Relaxed surfaces of NbZr8C6Pb3 (P63/mcm)

Miller indices refer to the conventional cell with roughly a = 5.8 Å, c = 20.4 Å. A slab's termination, or an adsorbate's site, needn't be the most stable one. Unless it was free, the lattice is the bulk crystal's, which may come from another functional.

A (0001) slab (12 C, 2 Nb, 6 Pb and 16 Zr atoms), relaxed in r2SCAN with the first 15 atoms held:
36
Lattice="5.7968 0 0 -2.8984 5.0202 0 0 0 32.8468" pbc="T T F"
Zr 1.935 0 12.596
Zr -0.968 1.676 12.596
Zr 1.931 3.344 12.596
Pb 3.869 0 15.148
Pb 0.964 1.67 15.148
Pb -1.934 3.35 15.148
Zr 1.935 0 17.699
Zr -0.968 1.676 17.699
Zr 1.931 3.344 17.699
C 3.889 0 18.89
C 0.954 1.652 18.89
C -1.945 3.368 18.89
Nb 0 0 20.247
Zr 2.898 1.673 20.247
Zr 0 3.347 20.247
Zr 3.866 0 7.532
Zr 0.965 1.672 7.532
Zr -1.933 3.348 7.532
C 1.913 0 8.664
C -0.956 1.657 8.664
C 1.942 3.363 8.664
Nb 0 0 10.056
Zr 2.898 1.673 10.059
Zr 0 3.347 10.059
C 3.889 0 11.413
C 0.954 1.652 11.413
C -1.945 3.368 11.413
C 1.906 0 21.607
C -0.953 1.65 21.607
C 1.946 3.37 21.607
Zr 3.861 0 22.79
Zr 0.968 1.677 22.79
Zr -1.93 3.344 22.79
Pb 1.927 0 25.554
Pb -0.964 1.669 25.554
Pb 1.935 3.351 25.554

A (11-20) slab (48 C, 8 Nb, 24 Pb and 64 Zr atoms), relaxed in r2SCAN:
144
Lattice="10.0404 0 0 0 20.3985 0 0 0 27.5661" pbc="T T F"
Zr 0 2.515 7.736
Zr 3.323 2.548 7.747
Zr 6.717 2.548 7.747
Zr 0 7.684 7.736
Zr 3.323 7.651 7.747
Zr 6.717 7.651 7.747
Pb 5.02 5.1 7.956
Pb 1.659 5.1 8.086
Pb 8.381 5.1 8.086
C 1.633 1.33 8.523
C 8.407 1.33 8.523
C 5.02 1.38 8.477
C 5.02 8.82 8.477
C 1.633 8.869 8.523
C 8.407 8.869 8.523
Zr 3.326 0.107 9.593
Zr 6.714 0.107 9.593
Zr 3.326 10.093 9.593
Zr 6.714 10.093 9.593
Nb 0 0.187 9.696
Nb 0 10.012 9.696
Zr 5.02 2.658 10.45
Zr 5.02 7.542 10.45
C 1.631 11.442 10.397
C 8.41 11.442 10.397
C 5.02 11.461 10.44
Pb 1.664 15.299 10.366
Pb 5.02 15.299 10.374
Pb 8.376 15.299 10.366
C 5.02 19.137 10.44
C 1.631 19.155 10.397
C 8.41 19.155 10.397
Zr 1.696 2.675 10.465
Zr 8.344 2.675 10.465
Zr 1.696 7.524 10.465
Zr 8.344 7.524 10.465
Zr 0 12.68 11.237
Zr 3.338 12.686 11.244
Zr 6.703 12.686 11.244
Zr 0 17.918 11.237
Zr 3.338 17.912 11.244
Zr 6.703 17.912 11.244
Pb 0 5.1 11.305
Pb 3.362 5.1 11.328
Pb 6.678 5.1 11.328
C 0 1.396 11.423
C 3.377 1.386 11.444
C 6.663 1.386 11.444
C 0 8.803 11.423
C 3.377 8.813 11.444
C 6.663 8.813 11.444
Zr 1.676 0.046 12.389
Zr 8.364 0.046 12.389
Nb 5.02 0.057 12.361
Nb 5.02 10.142 12.361
Zr 1.676 10.153 12.389
Zr 8.364 10.153 12.389
C 3.368 11.573 13.241
C 6.673 11.573 13.241
Pb 0 15.299 13.232
Pb 3.354 15.299 13.215
Pb 6.687 15.299 13.215
C 3.368 19.024 13.241
C 6.673 19.024 13.241
C 0 11.564 13.292
C 0 19.034 13.292
Zr 0 2.578 13.361
Zr 3.345 2.571 13.365
Zr 6.695 2.571 13.365
Zr 0 7.621 13.361
Zr 3.345 7.628 13.365
Zr 6.695 7.628 13.365
Zr 1.675 12.771 14.201
Zr 5.02 12.777 14.205
Zr 8.365 12.771 14.201
Zr 1.675 17.827 14.201
Zr 5.02 17.82 14.205
Zr 8.365 17.827 14.201
C 1.653 1.374 14.325
C 5.02 1.365 14.274
C 8.388 1.374 14.325
Pb 5.02 5.1 14.335
C 1.653 8.825 14.325
C 5.02 8.834 14.274
C 8.388 8.825 14.325
Pb 1.667 5.1 14.351
Pb 8.374 5.1 14.351
Zr 3.344 10.245 15.177
Zr 6.696 10.245 15.177
Nb 0 10.257 15.205
Nb 0 20.341 15.205
Zr 3.344 20.352 15.177
Zr 6.696 20.352 15.177
C 1.643 11.585 16.122
C 5.02 11.595 16.143
C 8.398 11.585 16.122
C 1.643 19.012 16.122
C 5.02 19.002 16.143
C 8.398 19.012 16.122
Pb 1.658 15.299 16.238
Pb 8.382 15.299 16.238
Zr 1.683 2.487 16.322
Zr 5.02 2.481 16.329
Zr 8.358 2.487 16.322
Zr 1.683 7.713 16.322
Zr 5.02 7.719 16.329
Zr 8.358 7.713 16.322
Pb 5.02 15.299 16.261
C 0 1.262 17.126
C 0 8.937 17.126
Zr 0 12.857 17.116
Zr 3.324 12.874 17.101
Zr 6.716 12.874 17.101
Zr 0 17.741 17.116
Zr 3.324 17.724 17.101
Zr 6.716 17.724 17.101
C 3.389 1.243 17.17
C 6.651 1.243 17.17
Pb 0 5.1 17.192
Pb 3.356 5.1 17.2
Pb 6.685 5.1 17.2
C 3.389 8.956 17.17
C 6.651 8.956 17.17
Nb 5.02 10.386 17.87
Nb 5.02 20.212 17.87
Zr 1.694 10.306 17.973
Zr 8.346 10.306 17.973
Zr 1.694 20.292 17.973
Zr 8.346 20.292 17.973
C 3.387 11.53 19.043
C 6.654 11.53 19.043
C 3.387 19.068 19.043
C 6.654 19.068 19.043
C 0 11.579 19.089
C 0 19.019 19.089
Pb 3.361 15.299 19.48
Pb 6.679 15.299 19.48
Pb 0 15.299 19.61
Zr 1.697 12.748 19.819
Zr 5.02 12.714 19.83
Zr 8.343 12.748 19.819
Zr 1.697 17.85 19.819
Zr 5.02 17.884 19.83
Zr 8.343 17.85 19.819
